Relaxed structures: F-43m ScNiSb(110) on R-3m KBiS2(10-14)

4 cells of ScNiSb(110) on 3 of KBiS2(10-14), with [1-10] along [20-2-1]; the film is strained by +2.0% and +1.6% in the plane and −1.1% along its normal. The learned potential PET-MAD placed the film on the substrate, for up to three pairs of terminations. DFT then relaxed up to 6 Å on each side of the interface, with the rest of the substrate held and the rest of the film rigid, and the same atoms of each slab alone.

The interface (21 Bi, 21 K, 44 Ni, 42 S, 44 Sb and 44 Sc atoms), relaxed in r2SCAN+rVV10:
216
Lattice="0 8.7516 0 -12.3236 0 0 0 0 56" pbc="T T F"
K -12.32 5.927 6.739
K -8.212 5.927 6.739
K -4.104 5.927 6.739
S -10.271 8.368 6.841
S -6.163 8.368 6.841
S -2.055 8.368 6.841
Bi -8.219 1.424 7.034
Bi -4.111 1.424 7.034
Bi -0.003 1.424 7.034
S -10.269 3.549 7.088
S -6.161 3.549 7.088
S -2.053 3.549 7.088
S -12.321 1.493 9.641
S -8.214 1.493 9.641
S -4.106 1.493 9.641
Bi -10.268 3.572 9.762
Bi -6.16 3.572 9.762
Bi -2.052 3.572 9.762
K -10.266 7.834 9.894
K -6.158 7.834 9.894
K -2.05 7.834 9.894
S -12.322 5.46 9.983
S -8.214 5.46 9.983
S -4.106 5.46 9.983
S -10.27 3.449 12.742
S -6.162 3.449 12.742
S -2.054 3.449 12.742
K -8.216 1.039 12.885
K -4.108 1.039 12.885
K 0 1.039 12.885
Bi -8.216 5.415 12.885
Bi -4.108 5.415 12.885
Bi 0 5.415 12.885
S -10.27 7.381 13.028
S -6.162 7.381 13.028
S -2.054 7.381 13.028
S -8.216 5.377 15.731
S -4.108 5.377 15.731
S 0 5.377 15.731
K -10.27 2.967 15.874
K -6.162 2.967 15.874
K -2.054 2.967 15.874
Bi -10.27 7.343 15.874
Bi -6.162 7.343 15.874
Bi -2.054 7.343 15.874
S -8.216 0.557 16.017
S -4.108 0.557 16.017
S 0 0.557 16.017
S -10.27 7.305 18.721
S -6.162 7.305 18.721
S -2.054 7.305 18.721
Bi -8.216 0.519 18.864
Bi -4.108 0.519 18.864
Bi 0 0.519 18.864
K -8.216 4.895 18.864
K -4.108 4.895 18.864
K 0 4.895 18.864
S -10.27 2.486 19.007
S -6.162 2.486 19.007
S -2.054 2.486 19.007
S -8.265 0.494 21.676
S -4.074 0.468 21.699
S -0.022 0.527 21.706
Bi -6.171 2.686 21.674
K -10.308 6.826 21.67
Bi -2.109 2.42 21.782
Bi -10.175 2.513 21.841
S -8.146 4.413 21.812
S -4.153 4.39 21.861
K -6.186 6.819 21.965
K -2.067 6.842 22.004
S -0.043 4.454 22.219
S -10.156 2.586 24.578
S -10.123 6.423 24.569
K -8.379 0.155 24.755
Bi -11.914 4.578 24.906
K -4.317 0.221 24.971
K -12.104 0.16 25.086
S -2.021 2.409 25.156
S -1.988 6.696 25.237
Bi -8.326 4.557 25.513
Bi -3.551 4.549 25.558
S -6.584 2.261 26.127
S -6.595 6.803 26.113
Sc -1.91 2.48 27.732
Sc -1.9 6.582 27.766
Sb -11.249 2.368 27.927
Ni -9.594 4.526 27.922
Sb -11.246 6.692 27.945
Sc -8.253 2.352 28.023
Sc -8.26 6.715 28.026
Sb -4.952 2.345 28.115
Ni -3.573 4.526 28.072
Sb -4.951 6.712 28.116
Ni -9.809 0.157 28.169
Ni -3.664 0.151 28.172
Sb -1.954 0.154 30.006
Sc -11.233 4.529 30.035
Sc -11.277 0.153 30.08
Sb -8.137 0.156 30.081
Sc -5.114 0.154 30.137
Ni -6.615 2.347 30.091
Ni -0.489 2.359 30.077
Sb -8.155 4.53 30.08
Sb -1.992 4.527 30.076
Ni -6.615 6.713 30.088
Ni -0.483 6.7 30.093
Sc -5.127 4.529 30.162
Ni -9.694 0.155 32.208
Ni -3.532 0.154 32.203
Sb -11.242 2.35 32.188
Sc -8.181 2.346 32.207
Sb -5.062 2.34 32.226
Sc -1.998 2.336 32.183
Ni -9.694 4.53 32.199
Ni -3.538 4.529 32.218
Sb -11.24 6.71 32.193
Sc -8.181 6.714 32.206
Sb -5.062 6.72 32.225
Sc -1.998 6.722 32.186
Sc -11.241 0.154 34.319
Sb -8.146 0.154 34.317
Sc -5.079 0.154 34.319
Sb -1.984 0.154 34.317
Ni -6.619 2.342 34.319
Ni -0.457 2.342 34.319
Sc -11.241 4.53 34.319
Sb -8.146 4.529 34.317
Sc -5.079 4.53 34.319
Sb -1.984 4.529 34.317
Ni -6.619 6.718 34.319
Ni -0.457 6.718 34.319
Ni -9.7 0.155 36.44
Ni -3.538 0.155 36.44
Sb -11.227 2.341 36.439
Sc -8.16 2.342 36.441
Sb -5.065 2.341 36.439
Sc -1.998 2.342 36.441
Ni -9.7 4.53 36.44
Ni -3.538 4.53 36.44
Sb -11.227 6.717 36.439
Sc -8.16 6.718 36.441
Sb -5.065 6.717 36.439
Sc -1.998 6.718 36.441
Sc -11.241 0.154 38.562
Sb -8.146 0.154 38.561
Sc -5.079 0.154 38.562
Sb -1.984 0.154 38.561
Ni -6.619 2.342 38.562
Ni -0.457 2.342 38.562
Sc -11.241 4.53 38.562
Sb -8.146 4.529 38.561
Sc -5.079 4.53 38.562
Sb -1.984 4.529 38.561
Ni -6.619 6.718 38.562
Ni -0.457 6.718 38.562
Ni -9.7 0.155 40.684
Ni -3.538 0.155 40.684
Sb -11.227 2.341 40.682
Sc -8.16 2.342 40.684
Sb -5.065 2.341 40.682
Sc -1.998 2.342 40.684
Ni -9.7 4.53 40.684
Ni -3.538 4.53 40.684
Sb -11.227 6.717 40.682
Sc -8.16 6.718 40.684
Sb -5.065 6.717 40.682
Sc -1.998 6.718 40.684
Sc -11.241 0.154 42.806
Sb -8.146 0.154 42.804
Sc -5.079 0.154 42.806
Sb -1.984 0.154 42.804
Ni -6.619 2.342 42.806
Ni -0.457 2.342 42.806
Sc -11.241 4.53 42.806
Sb -8.146 4.529 42.804
Sc -5.079 4.53 42.806
Sb -1.984 4.529 42.804
Ni -6.619 6.718 42.806
Ni -0.457 6.718 42.806
Ni -9.701 0.151 44.905
Ni -3.539 0.151 44.905
Sb -11.227 2.341 44.908
Sc -8.162 2.342 44.909
Sb -5.066 2.341 44.908
Sc -2 2.342 44.909
Ni -9.701 4.527 44.905
Ni -3.539 4.527 44.905
Sb -11.227 6.717 44.908
Sc -8.162 6.718 44.909
Sb -5.066 6.717 44.908
Sc -2 6.718 44.909
Sb -8.139 0.154 47.019
Sb -1.977 0.154 47.019
Ni -6.629 2.341 47.007
Ni -0.467 2.341 47.007
Sb -8.139 4.53 47.019
Sb -1.977 4.53 47.019
Ni -6.629 6.716 47.007
Ni -0.467 6.716 47.007
Sc -11.249 0.153 47.05
Sc -5.088 0.153 47.05
Sc -11.249 4.529 47.05
Sc -5.088 4.529 47.05
Ni -9.793 0.15 48.972
Ni -3.632 0.15 48.972
Ni -9.793 4.526 48.972
Ni -3.632 4.526 48.972
Sc -8.206 2.343 49.055
Sc -2.044 2.343 49.055
Sc -8.206 6.719 49.055
Sc -2.044 6.719 49.055
Sb -11.239 2.34 49.265
Sb -5.077 2.34 49.265
Sb -11.239 6.716 49.265
Sb -5.077 6.716 49.265

The strained slab of F-43m ScNiSb(110) alone (44 Ni, 44 Sb and 44 Sc atoms), relaxed in r2SCAN+rVV10:
132
Lattice="0 8.7516 0 -12.3236 0 0 0 0 34.56" pbc="T T F"
Sb -11.281 2.35 6.582
Sb -5.119 2.35 6.582
Sb -11.281 6.726 6.582
Sb -5.119 6.726 6.582
Sc -8.236 2.35 6.778
Sc -2.075 2.35 6.778
Sc -8.236 6.726 6.778
Sc -2.075 6.726 6.778
Ni -9.768 0.162 6.879
Ni -3.607 0.162 6.879
Ni -9.768 4.537 6.879
Ni -3.606 4.538 6.879
Sc -11.258 0.162 8.782
Sb -8.138 0.162 8.81
Sc -5.096 0.162 8.782
Sb -1.977 0.162 8.81
Ni -0.52 2.35 8.817
Ni -6.682 2.35 8.817
Sc -11.258 4.538 8.782
Sb -8.138 4.538 8.81
Sc -5.096 4.538 8.782
Sb -1.977 4.538 8.81
Ni -6.682 6.726 8.817
Ni -0.52 6.726 8.817
Ni -9.702 0.162 10.929
Ni -3.54 0.162 10.929
Sb -11.241 2.35 10.917
Sc -8.185 2.35 10.923
Sb -5.079 2.35 10.917
Sc -2.023 2.35 10.923
Ni -9.702 4.538 10.929
Ni -3.54 4.538 10.929
Sb -11.241 6.726 10.917
Sc -8.185 6.726 10.923
Sb -5.079 6.726 10.917
Sc -2.023 6.726 10.923
Sc -11.248 0.163 13.038
Sb -8.153 0.162 13.036
Sc -5.086 0.163 13.038
Sb -1.991 0.162 13.036
Ni -6.626 2.351 13.037
Ni -0.464 2.351 13.037
Sc -11.248 4.538 13.038
Sb -8.153 4.538 13.036
Sc -5.086 4.538 13.038
Sb -1.991 4.538 13.036
Ni -6.626 6.727 13.037
Ni -0.464 6.727 13.037
Ni -9.707 0.163 15.159
Ni -3.545 0.163 15.159
Sb -11.234 2.35 15.158
Sb -5.072 2.35 15.158
Sc -8.167 2.351 15.159
Sc -2.005 2.351 15.159
Ni -9.707 4.539 15.159
Ni -3.545 4.539 15.159
Sb -11.234 6.726 15.158
Sc -8.167 6.726 15.159
Sb -5.072 6.726 15.158
Sc -2.005 6.726 15.159
Sc -11.248 0.163 17.281
Sb -8.153 0.162 17.279
Sc -5.086 0.163 17.281
Sb -1.991 0.162 17.279
Ni -6.626 2.351 17.281
Ni -0.464 2.351 17.281
Sc -11.248 4.538 17.281
Sb -8.153 4.538 17.279
Sc -5.086 4.538 17.281
Sb -1.991 4.538 17.279
Ni -6.626 6.727 17.281
Ni -0.464 6.727 17.281
Ni -9.707 0.163 19.403
Ni -3.545 0.163 19.403
Sb -11.234 2.35 19.401
Sb -5.072 2.35 19.401
Sc -8.167 2.351 19.403
Sc -2.005 2.351 19.403
Ni -9.707 4.539 19.403
Ni -3.545 4.539 19.403
Sb -11.234 6.726 19.401
Sc -8.167 6.726 19.403
Sb -5.072 6.726 19.401
Sc -2.005 6.726 19.403
Sc -11.248 0.163 21.525
Sb -8.153 0.162 21.523
Sc -5.086 0.163 21.525
Sb -1.991 0.162 21.523
Ni -6.626 2.351 21.525
Ni -0.464 2.351 21.525
Sc -11.248 4.538 21.525
Sb -8.153 4.538 21.523
Sc -5.086 4.538 21.525
Sb -1.991 4.538 21.523
Ni -6.626 6.727 21.525
Ni -0.464 6.727 21.525
Ni -9.708 0.16 23.624
Ni -3.546 0.16 23.624
Sb -11.234 2.35 23.627
Sb -5.073 2.35 23.627
Sc -8.168 2.351 23.628
Sc -2.007 2.351 23.628
Ni -9.708 4.535 23.624
Ni -3.546 4.535 23.624
Sb -11.234 6.725 23.627
Sc -8.168 6.726 23.628
Sb -5.073 6.725 23.627
Sc -2.007 6.726 23.628
Sb -8.146 0.163 25.738
Sb -1.984 0.163 25.738
Ni -6.636 2.349 25.726
Ni -0.474 2.349 25.726
Sb -8.146 4.538 25.738
Sb -1.984 4.538 25.738
Ni -6.636 6.725 25.726
Ni -0.474 6.725 25.726
Sc -11.256 0.161 25.769
Sc -5.095 0.161 25.769
Sc -11.256 4.537 25.769
Sc -5.095 4.537 25.769
Ni -9.8 0.159 27.691
Ni -3.638 0.159 27.691
Ni -9.8 4.535 27.691
Ni -3.638 4.535 27.691
Sc -8.213 2.351 27.774
Sc -2.051 2.351 27.774
Sc -8.213 6.727 27.774
Sc -2.051 6.727 27.774
Sb -11.246 2.349 27.984
Sb -5.084 2.349 27.984
Sb -11.246 6.724 27.984
Sb -5.084 6.724 27.984
